Relaxed structures: Ca4Cl3FAt4

In Ca4Cl3FAt4, every Ca atom was replaced by Mg or Ba. Each began in the structure of Ca4Cl3FAt4, and the atoms and the lattice relaxed within its symmetry.

Ca4Cl3FAt4 (I-42m), relaxed in r2SCAN+rVV10+SOC (our DFT code):
{"group": "I-42m", "cell": {"a": 6.262, "c": 18.34}, "sites": [["At", "8i", 0.2474, 0.2474, 0.3287], ["Ca", "8i", 0.2262, 0.2262, 0.5847], ["Cl", "2a", 0, 0, 0], ["Cl", "4c", 0, 0.5, 0], ["F", "2b", 0, 0, 0.5]]}

Ca4Cl3FAt4 (I-42m), relaxed in SCAN+rVV10 (VASP):
{"group": "I-42m", "cell": {"a": 6.259, "c": 18.238}, "sites": [["At", "8i", 0.247, 0.247, 0.3285], ["Ca", "8i", 0.2266, 0.2266, 0.5856], ["Cl", "2a", 0, 0, 0], ["Cl", "4c", 0, 0.5, 0], ["F", "2b", 0, 0, 0.5]]}

Ca4Cl3FAt4 (I-42m), relaxed in rev-vdW-DF2 (CP2K):
{"group": "I-42m", "cell": {"a": 6.263, "c": 18.466}, "sites": [["At", "8i", 0.2474, 0.2474, 0.3292], ["Ca", "8i", 0.2266, 0.2266, 0.5851], ["Cl", "2a", 0, 0, 0], ["Cl", "4c", 0, 0.5, 0], ["F", "2b", 0, 0, 0.5]]}

Mg4Cl3FAt4 (I-42m), relaxed in rVV10 (our DFT code):
{"group": "I-42m", "cell": {"a": 6.034, "c": 18.432}, "sites": [["At", "8i", 0.2291, 0.2291, 0.3334], ["Cl", "2a", 0, 0, 0], ["Cl", "4c", 0, 0.5, 0], ["F", "2b", 0, 0, 0.5], ["Mg", "8i", 0.2082, 0.2082, 0.5748]]}

Mg4Cl3FAt4 (I-42m), relaxed in r2SCAN+D3(BJ) (our DFT code):
{"group": "I-42m", "cell": {"a": 5.967, "c": 18.496}, "sites": [["At", "8i", 0.2289, 0.2289, 0.3361], ["Cl", "2a", 0, 0, 0], ["Cl", "4c", 0, 0.5, 0], ["F", "2b", 0, 0, 0.5], ["Mg", "8i", 0.2076, 0.2076, 0.5736]]}

Ba4Cl3FAt4 (I-42m), relaxed in rVV10 (our DFT code):
{"group": "I-42m", "cell": {"a": 7.045, "c": 17.231}, "sites": [["At", "8i", 0.2433, 0.2433, 0.8192], ["Ba", "8i", 0.2312, 0.2312, 0.6007], ["Cl", "2a", 0, 0, 0], ["Cl", "4c", 0, 0.5, 0], ["F", "2b", 0, 0, 0.5]]}

Ba4Cl3FAt4 (I-42m), relaxed in r2SCAN+D3(BJ) (our DFT code):
{"group": "I-42m", "cell": {"a": 7.026, "c": 17.181}, "sites": [["At", "8i", 0.2445, 0.2445, 0.8199], ["Ba", "8i", 0.2315, 0.2315, 0.6006], ["Cl", "2a", 0, 0, 0], ["Cl", "4c", 0, 0.5, 0], ["F", "2b", 0, 0, 0.5]]}

Ba4Cl3FAt4 (I-42m), relaxed in r2SCAN+rVV10+SOC (our DFT code):
{"group": "I-42m", "cell": {"a": 7.016, "c": 17.154}, "sites": [["At", "8i", 0.2435, 0.2435, 0.8197], ["Ba", "8i", 0.2311, 0.2311, 0.6004], ["Cl", "2a", 0, 0, 0], ["Cl", "4c", 0, 0.5, 0], ["F", "2b", 0, 0, 0.5]]}

Ba4Cl3FAt4 (I-42m), relaxed in SCAN+rVV10 (VASP):
{"group": "I-42m", "cell": {"a": 7.01, "c": 17.115}, "sites": [["At", "8i", 0.2437, 0.2437, 0.8198], ["Ba", "8i", 0.2314, 0.2314, 0.6007], ["Cl", "2a", 0, 0, 0], ["Cl", "4c", 0, 0.5, 0], ["F", "2b", 0, 0, 0.5]]}

Ba4Cl3FAt4 (I-42m), relaxed in rev-vdW-DF2 (CP2K):
{"group": "I-42m", "cell": {"a": 7.041, "c": 17.213}, "sites": [["At", "8i", 0.2437, 0.2437, 0.8197], ["Ba", "8i", 0.2317, 0.2317, 0.6008], ["Cl", "2a", 0, 0, 0], ["Cl", "4c", 0, 0.5, 0], ["F", "2b", 0, 0, 0.5]]}
